Relaxed structures from a DFT study of one Rh atom on free-standing pristine monolayer 1H-MoS2

They can include metastable forms and reference structures, such as a clean host or a free molecule. Learned potentials proposed many of the starting structures, and made any amorphous part.

A slab (Mo27RhS54, net moment 3 μB), relaxed in r2SCAN+rVV10:
82
Lattice="14.2758 8.2421 0 -14.2758 8.2421 0 0 0 17" pbc="T T F"
S -6.354 3.667 6.34
S -3.173 3.654 6.341
S 0.001 3.654 6.343
S 3.173 3.664 6.331
S -7.948 6.415 6.349
S -4.765 6.404 6.33
S -1.588 6.405 6.325
S 1.586 6.407 6.325
S 4.761 6.414 6.321
S 7.935 6.414 6.326
S -9.515 9.153 6.344
S -6.348 9.155 6.33
S -3.176 9.153 6.321
S 0.002 9.156 6.325
S 3.173 9.16 6.329
S 6.347 9.165 6.329
S 9.525 9.162 6.341
S -7.928 11.903 6.326
S -4.756 11.906 6.326
S -1.586 11.904 6.331
S 1.591 11.903 6.341
S 4.746 11.916 6.348
S -3.163 14.656 6.344
S -1.575 0.908 6.365
S -11.135 6.428 6.405
S -12.688 9.137 6.393
S 0.019 14.661 6.394
Mo -3.171 1.83 7.908
Mo 0.001 1.844 7.927
Mo 3.195 1.849 7.903
Mo -7.937 4.582 7.904
Mo -4.761 4.578 7.892
Mo -1.588 4.582 7.891
Mo 1.588 4.584 7.891
Mo 4.764 4.587 7.881
Mo 7.932 4.58 7.881
Mo -9.514 7.349 7.921
Mo -6.343 7.326 7.891
Mo -3.175 7.324 7.881
Mo -0.001 7.324 7.88
Mo 3.174 7.326 7.88
Mo 6.346 7.329 7.881
Mo 9.514 7.326 7.892
Mo 12.68 7.319 7.928
Mo -7.925 10.078 7.893
Mo -4.758 10.072 7.881
Mo -1.591 10.064 7.88
Mo 1.585 10.065 7.892
Mo 4.759 10.071 7.89
Mo 7.93 10.075 7.892
Mo -3.175 12.816 7.892
Mo 0 12.79 7.902
Mo 3.152 12.803 7.919
Mo -12.704 7.335 7.957
S 3.186 3.689 9.449
S 6.349 3.672 9.44
S -4.755 6.412 9.444
S -1.589 6.416 9.44
S 1.587 6.417 9.44
S 4.761 6.415 9.437
S 7.924 6.409 9.441
S -0.006 9.148 9.439
S 3.174 9.148 9.443
S -6.337 9.16 9.444
S -3.175 9.152 9.437
S 6.345 9.153 9.444
S -4.764 11.9 9.44
S -1.601 11.879 9.448
S -1.587 0.917 9.475
S 1.615 1.042 9.541
S -6.345 3.662 9.452
S -3.174 3.669 9.452
S -0.004 3.692 9.458
S -7.916 6.416 9.459
S 11.077 6.399 9.459
S -9.503 9.18 9.467
S 9.511 9.156 9.453
S 1.575 11.878 9.467
S 4.761 11.888 9.458
S -0.091 14.562 9.542
S 3.242 14.609 9.556
Rh -12.735 7.353 10.679

A slab (Mo27RhS54, net moment 3 μB), relaxed in r2SCAN+rVV10:
82
Lattice="14.2758 8.2421 0 -14.2758 8.2421 0 0 0 17" pbc="T T F"
S -3.182 3.662 6.227
S -0.001 3.677 6.208
S 3.18 3.664 6.224
S 6.348 3.664 6.229
S -11.109 6.413 6.235
S -7.94 6.413 6.233
S -4.769 6.411 6.225
S -1.593 6.412 6.215
S 1.59 6.413 6.215
S 4.766 6.413 6.223
S 7.937 6.414 6.232
S 11.104 6.412 6.231
S -12.682 9.159 6.233
S -9.519 9.162 6.234
S -6.35 9.158 6.228
S -3.183 9.154 6.217
S -0.001 9.156 6.211
S 3.18 9.156 6.217
S 6.348 9.16 6.229
S 9.517 9.163 6.235
S 12.68 9.159 6.234
S -4.761 11.907 6.226
S -1.599 11.896 6.21
S 1.597 11.897 6.212
S 4.758 11.908 6.228
S 7.926 11.906 6.231
S -0.001 14.646 6.228
Mo -3.182 1.841 7.792
Mo 3.181 1.843 7.788
Mo 0 1.854 7.763
Mo -7.935 4.58 7.788
Mo -4.764 4.584 7.785
Mo -1.588 4.584 7.774
Mo 1.587 4.585 7.773
Mo 4.762 4.585 7.782
Mo 7.933 4.58 7.786
Mo -9.524 7.329 7.793
Mo -6.35 7.328 7.786
Mo -3.178 7.326 7.776
Mo -0.001 7.327 7.769
Mo 3.175 7.327 7.775
Mo 6.347 7.329 7.785
Mo 9.521 7.328 7.791
Mo -7.93 10.075 7.788
Mo -4.761 10.073 7.78
Mo -1.592 10.067 7.768
Mo 1.589 10.067 7.769
Mo 4.758 10.074 7.782
Mo 7.928 10.075 7.79
Mo -3.174 12.819 7.782
Mo -0.002 12.793 7.755
Mo 3.17 12.82 7.785
Mo -1.586 15.558 7.782
Mo 1.582 15.561 7.785
S -6.348 3.667 9.344
S -3.174 3.676 9.339
S -0.001 3.677 9.329
S 3.173 3.677 9.336
S 6.346 3.667 9.342
S -7.935 6.412 9.346
S -4.76 6.415 9.339
S -1.586 6.415 9.329
S 1.585 6.415 9.329
S 4.758 6.415 9.338
S 7.933 6.411 9.344
S -9.516 9.164 9.347
S -6.343 9.159 9.342
S -3.172 9.156 9.332
S -0.002 9.156 9.324
S 3.169 9.156 9.333
S 6.341 9.159 9.342
S 9.514 9.161 9.348
S -4.757 11.903 9.34
S -1.584 11.892 9.326
S 1.579 11.893 9.327
S 4.754 11.904 9.342
S -3.167 14.651 9.348
S -1.548 0.918 9.354
S 1.552 0.926 9.356
S -0.005 14.617 9.376
S 3.163 14.653 9.352
Rh 0.008 16.424 10.792

A slab (Mo27RhS54, net moment 3 μB), relaxed in r2SCAN+rVV10:
82
Lattice="14.2758 8.2421 0 -14.2758 8.2421 0 0 0 17" pbc="T T F"
S -3.158 3.648 6.342
S -7.917 6.4 6.325
S -4.744 6.398 6.325
S -1.569 6.399 6.331
S 1.602 6.389 6.343
S 4.776 6.39 6.34
S 7.957 6.404 6.34
S -9.508 9.15 6.343
S -6.331 9.15 6.325
S 0.017 9.143 6.326
S 3.191 9.141 6.325
S 6.367 9.141 6.329
S -3.157 9.151 6.321
S 9.55 9.151 6.348
S -7.921 11.898 6.34
S -4.744 11.901 6.329
S -1.57 11.897 6.329
S 1.601 11.892 6.326
S 4.779 11.889 6.321
S 7.95 11.891 6.328
S 0.012 14.641 6.343
S 3.19 14.64 6.331
S -3.143 14.652 6.349
S -1.538 0.922 6.404
S 0.016 3.63 6.393
S 3.178 3.645 6.365
S -12.691 9.155 6.393
Mo -3.16 1.845 7.919
Mo -4.748 4.572 7.892
Mo -1.593 4.583 7.903
Mo 1.603 4.579 7.927
Mo 4.774 4.566 7.907
Mo -9.496 7.31 7.891
Mo -6.329 7.316 7.88
Mo -3.16 7.323 7.88
Mo 0.015 7.319 7.891
Mo 3.191 7.318 7.891
Mo 6.364 7.314 7.892
Mo 9.54 7.318 7.904
Mo -11.076 10.055 7.927
Mo -7.91 10.062 7.89
Mo -4.742 10.065 7.88
Mo -1.57 10.062 7.88
Mo 1.604 10.06 7.881
Mo 4.778 10.06 7.88
Mo 7.946 10.063 7.889
Mo -6.327 12.811 7.892
Mo -3.156 12.807 7.89
Mo 0.018 12.802 7.892
Mo 3.194 12.801 7.88
Mo 6.362 12.808 7.88
Mo -1.55 15.541 7.92
Mo 1.606 15.528 7.903
Mo 0.032 1.828 7.956
S -7.908 6.394 9.44
S -4.746 6.408 9.439
S -1.583 6.424 9.448
S -6.321 9.145 9.44
S 6.358 9.148 9.443
S -3.158 9.151 9.436
S 0.016 9.153 9.44
S 3.192 9.152 9.44
S -4.742 11.889 9.444
S -1.571 11.885 9.443
S 1.609 11.885 9.44
S 4.779 11.888 9.436
S 7.94 11.897 9.443
S 3.205 14.616 9.448
S -3.171 3.674 9.466
S 3.192 3.652 9.474
S -0.014 3.777 9.543
S 1.607 6.427 9.458
S 4.777 6.405 9.452
S 7.948 6.398 9.451
S -12.577 9.057 9.543
S -9.473 9.135 9.458
S 9.519 9.152 9.457
S -7.908 11.892 9.452
S -3.158 14.625 9.458
S 0.029 14.616 9.466
S 12.638 9.108 9.551
Rh 0.064 1.846 10.679

A slab (Mo27RhS54, net moment 3 μB), relaxed in r2SCAN+rVV10:
82
Lattice="14.2758 8.2421 0 -14.2758 8.2421 0 0 0 17" pbc="T T F"
S -1.52 1.05 6.92
S 3.15 3.656 6.939
S -3.126 3.818 6.873
S 0.041 3.758 6.917
S -10.88 6.328 6.895
S 7.638 6.25 6.853
S 10.782 6.292 6.89
S -7.822 6.355 6.932
S -4.71 6.44 6.937
S 4.654 6.382 6.933
S -1.555 6.489 6.936
S 1.568 6.461 6.932
S -9.487 9.101 6.94
S -6.34 9.123 6.935
S 6.368 9.121 6.945
S -3.153 9.2 6.944
S 0.009 9.224 6.943
S 3.192 9.167 6.939
S -8.027 11.811 6.931
S -4.855 11.844 6.942
S 1.671 11.898 6.942
S 4.851 11.856 6.938
S 8.007 11.853 6.945
S 0.292 14.603 6.928
S 9.608 9.051 7.016
S -12.597 9.154 6.97
S -1.58 11.995 6.966
Mo 0.084 1.993 8.5
Mo -3.112 2.141 8.5
Mo -7.841 4.532 8.5
Mo 4.703 4.548 8.5
Mo -4.706 4.615 8.5
Mo 1.589 4.637 8.5
Mo -1.547 4.668 8.5
Mo 9.072 7.032 8.5
Mo -12.356 7.223 8.5
Mo -9.388 7.258 8.5
Mo -6.291 7.31 8.5
Mo 3.134 7.342 8.5
Mo 6.219 7.267 8.5
Mo -3.139 7.372 8.5
Mo 0.01 7.394 8.5
Mo 11.349 7.898 8.499
Mo -7.94 10.008 8.5
Mo -4.783 10.046 8.5
Mo 4.8 10.043 8.5
Mo 7.967 10.023 8.5
Mo -11.053 10.066 8.5
Mo -1.577 10.139 8.5
Mo 1.625 10.091 8.5
Mo -6.498 12.725 8.5
Mo -3.295 12.771 8.5
Mo 0.105 12.82 8.5
Mo 3.298 12.785 8.5
Rh -0.627 15.932 8.501
S 9.608 9.05 9.983
S -12.597 9.154 10.03
S -1.58 11.995 10.034
S -1.52 1.051 10.08
S 3.15 3.656 10.061
S -3.126 3.818 10.127
S 0.041 3.759 10.082
S -10.88 6.328 10.104
S 7.638 6.25 10.147
S 10.783 6.292 10.11
S -7.822 6.355 10.067
S -4.71 6.44 10.063
S 4.654 6.382 10.067
S -1.555 6.489 10.064
S 1.567 6.461 10.067
S -9.487 9.1 10.06
S -6.34 9.123 10.065
S 6.368 9.121 10.054
S -3.153 9.2 10.056
S 0.009 9.224 10.057
S 3.192 9.167 10.061
S -8.027 11.811 10.07
S -4.855 11.844 10.058
S 1.671 11.898 10.057
S 4.851 11.856 10.062
S 8.007 11.853 10.054
S 0.293 14.603 10.072

A slab (Mo27RhS54, net moment 3 μB), relaxed in r2SCAN+rVV10:
82
Lattice="14.2758 8.2421 0 -14.2758 8.2421 0 0 0 17" pbc="T T F"
Rh -14.165 8.177 6.216
S -1.542 0.891 7.637
S 1.588 0.962 7.626
S -6.35 3.666 7.646
S -3.173 3.671 7.648
S -11.117 6.418 7.631
S -7.936 6.415 7.647
S 9.51 9.154 7.648
S 4.751 11.906 7.647
S -0.038 14.624 7.625
S 0.003 3.675 7.66
S 3.181 3.679 7.668
S 6.345 3.668 7.667
S -4.761 6.415 7.653
S -1.586 6.413 7.662
S 1.586 6.414 7.666
S 4.759 6.414 7.664
S 7.929 6.408 7.661
S -9.513 9.173 7.658
S -6.345 9.162 7.66
S -3.176 9.155 7.664
S -0.004 9.154 7.667
S 3.169 9.155 7.66
S 6.339 9.157 7.653
S -4.762 11.902 7.666
S -1.595 11.889 7.668
S 1.575 11.893 7.659
S -3.181 14.644 7.659
Mo -3.178 1.835 9.192
Mo 0.009 1.85 9.222
Mo 3.19 1.85 9.226
Mo -7.937 4.582 9.201
Mo -4.763 4.58 9.203
Mo -1.588 4.58 9.214
Mo 1.587 4.585 9.223
Mo 4.762 4.588 9.225
Mo 7.931 4.58 9.222
Mo -12.697 7.33 9.196
Mo -9.525 7.331 9.2
Mo -6.35 7.326 9.21
Mo -3.177 7.323 9.217
Mo -0.002 7.325 9.223
Mo 3.174 7.329 9.222
Mo 6.345 7.331 9.217
Mo 9.516 7.327 9.213
Mo -7.927 10.075 9.219
Mo -4.761 10.071 9.221
Mo -1.593 10.065 9.226
Mo 1.587 10.069 9.22
Mo 4.756 10.078 9.21
Mo 7.927 10.076 9.203
Mo -3.178 12.816 9.223
Mo -0.008 12.795 9.228
Mo 3.164 12.825 9.2
Mo -1.596 15.551 9.221
S -11.12 6.419 10.747
S -1.592 0.918 10.756
S -6.351 3.666 10.758
S -3.181 3.655 10.759
S -0.002 3.671 10.779
S 3.178 3.673 10.784
S 6.347 3.664 10.78
S -7.944 6.411 10.759
S -4.767 6.404 10.767
S -1.592 6.406 10.775
S 1.587 6.415 10.78
S 4.763 6.42 10.78
S 7.932 6.417 10.774
S 11.097 6.408 10.778
S -3.18 9.149 10.78
S -12.683 9.159 10.76
S -9.512 9.155 10.772
S -6.347 9.152 10.774
S 0 9.155 10.78
S 3.177 9.162 10.775
S 6.346 9.168 10.767
S 9.52 9.169 10.758
S -4.762 11.902 10.78
S -1.594 11.894 10.784
S 1.592 11.901 10.773
S 4.752 11.915 10.76
S 0.002 14.646 10.76

A slab (Mo27RhS54, net moment 3 μB), relaxed in r2SCAN+rVV10:
82
Lattice="14.2758 8.2421 0 -14.2758 8.2421 0 0 0 17" pbc="T T F"
S -6.355 3.67 6.437
S 6.353 3.67 6.438
S -4.763 6.413 6.436
S 4.76 6.413 6.436
S -3.17 9.15 6.438
S -0.001 9.143 6.448
S 3.168 9.15 6.438
S -6.339 9.161 6.432
S 6.337 9.161 6.432
S -3.165 3.669 6.467
S 3.163 3.669 6.467
S -11.151 6.438 6.526
S -7.952 6.418 6.45
S -1.582 6.386 6.464
S 1.579 6.386 6.464
S 7.95 6.418 6.45
S 11.149 6.438 6.526
S -9.517 9.152 6.459
S 9.515 9.151 6.459
S -4.742 11.918 6.451
S -1.593 11.902 6.465
S 1.591 11.902 6.465
S 4.74 11.919 6.451
S -1.558 0.905 6.593
S 1.556 0.905 6.593
S -0.001 3.605 6.555
S -0.001 14.676 6.589
Mo -7.938 4.582 8.001
Mo -4.773 4.59 7.999
Mo 4.771 4.59 8
Mo 7.936 4.582 8.001
Mo -9.51 7.329 8.034
Mo -6.347 7.33 7.993
Mo -3.177 7.323 8
Mo -0.001 7.319 8.014
Mo 3.175 7.323 8
Mo 6.345 7.33 7.993
Mo 9.508 7.329 8.034
Mo -11.057 10.096 8.031
Mo -7.914 10.079 7.996
Mo -4.755 10.072 7.994
Mo -1.592 10.056 8.004
Mo 1.59 10.056 8.004
Mo 4.753 10.072 7.994
Mo 7.912 10.079 7.995
Mo 11.055 10.096 8.031
Mo -3.174 12.814 8.037
Mo -0.001 12.765 8.033
Mo 3.172 12.814 8.037
Mo -1.597 4.583 8.051
Mo 1.595 4.583 8.051
Mo -0.001 1.821 8.183
Mo -12.677 7.326 8.155
Mo 12.675 7.326 8.155
S 6.333 9.159 9.55
S -3.219 3.696 9.584
S -0.001 3.713 9.642
S 3.217 3.696 9.584
S -11.058 6.384 9.633
S -7.915 6.407 9.566
S -4.77 6.419 9.553
S -1.597 6.429 9.578
S 1.595 6.429 9.578
S 4.768 6.419 9.553
S 7.912 6.407 9.566
S 11.056 6.384 9.633
S -3.181 9.148 9.556
S -0.001 9.149 9.563
S 3.179 9.148 9.556
S -9.462 9.172 9.577
S -6.335 9.159 9.55
S 9.46 9.172 9.577
S -7.919 11.91 9.553
S -4.772 11.891 9.566
S -1.603 11.857 9.582
S 1.601 11.857 9.581
S 4.77 11.891 9.566
S 7.917 11.91 9.553
S -12.497 9.258 9.74
S 12.495 9.258 9.74
S -0.001 14.482 9.69
Rh -0.001 0.012 10.568

A slab (Mo27RhS54, net moment 3 μB), relaxed in r2SCAN+rVV10:
82
Lattice="14.2758 8.2421 0 -14.2758 8.2421 0 0 0 17" pbc="T T F"
S -6.343 3.663 6.326
S -3.169 3.666 6.331
S 0.003 3.655 6.343
S 3.177 3.656 6.34
S 6.357 3.67 6.34
S -11.108 6.416 6.343
S -7.931 6.416 6.326
S -4.757 6.417 6.321
S -1.582 6.409 6.326
S 1.592 6.407 6.326
S 4.768 6.407 6.329
S 7.951 6.417 6.349
S -9.521 9.164 6.34
S -6.343 9.167 6.329
S -3.169 9.163 6.329
S 0.002 9.158 6.326
S 3.179 9.156 6.321
S 6.351 9.157 6.329
S 9.518 9.156 6.343
S -4.743 11.918 6.349
S -1.587 11.906 6.342
S 1.59 11.907 6.331
S 4.76 11.909 6.326
S 1.579 0.911 6.365
S 11.138 6.43 6.404
S 12.692 9.139 6.392
S -0.015 14.664 6.393
Mo 0.003 1.846 7.927
Mo 3.175 1.832 7.907
Mo -3.191 1.85 7.903
Mo -7.928 4.582 7.881
Mo -4.76 4.589 7.88
Mo -1.584 4.586 7.891
Mo 1.592 4.584 7.891
Mo 4.764 4.58 7.892
Mo 7.941 4.584 7.904
Mo -12.676 7.321 7.927
Mo -9.51 7.328 7.891
Mo -6.342 7.331 7.88
Mo -3.17 7.328 7.88
Mo 0.005 7.326 7.881
Mo 3.178 7.326 7.88
Mo 6.347 7.329 7.89
Mo 9.516 7.353 7.92
Mo -7.926 10.077 7.892
Mo -4.755 10.073 7.89
Mo -1.581 10.067 7.892
Mo 1.595 10.067 7.88
Mo 4.762 10.074 7.881
Mo 7.929 10.08 7.892
Mo -3.149 12.806 7.919
Mo 0.006 12.794 7.903
Mo 3.18 12.819 7.891
Mo 12.708 7.337 7.955
S -6.346 3.674 9.44
S -3.182 3.691 9.448
S -7.921 6.411 9.44
S -4.757 6.417 9.437
S -1.583 6.419 9.44
S 1.592 6.418 9.44
S 4.759 6.414 9.444
S -6.341 9.155 9.444
S -3.17 9.151 9.443
S 0.01 9.151 9.44
S 3.179 9.155 9.437
S 6.341 9.163 9.443
S 1.605 11.882 9.448
S 4.768 11.903 9.44
S 1.592 0.919 9.474
S -1.612 1.045 9.543
S 0.008 3.693 9.458
S 3.178 3.671 9.452
S 6.348 3.664 9.451
S -11.073 6.402 9.458
S 7.92 6.418 9.458
S -9.507 9.158 9.452
S 9.506 9.183 9.467
S -4.757 11.89 9.458
S -1.57 11.882 9.466
S 0.098 14.564 9.543
S 11.04 6.373 9.55
Rh 12.739 7.355 10.679
